Relaxed crystal structures

YPd2Ga2 (P4/nmm), no spin, relaxed in r2SCAN:
{"group": "P4/nmm", "origin": 2, "cell": {"a": 4.226, "c": 10.266}, "sites": [["Y", "2c", 0.25, 0.25, 0.2525], ["Pd", "2a", 0.75, 0.25, 0], ["Pd", "2c", 0.25, 0.25, 0.6334], ["Ga", "2b", 0.75, 0.25, 0.5], ["Ga", "2c", 0.25, 0.25, 0.8701]]}

LaSn (Cmcm), no spin, relaxed in r2SCAN:
{"group": "Cmcm", "cell": {"a": 4.839, "b": 12.006, "c": 4.446}, "sites": [["La", "4c", 0, 0.1361, 0.25], ["Sn", "4c", 0, 0.4136, 0.25]]}
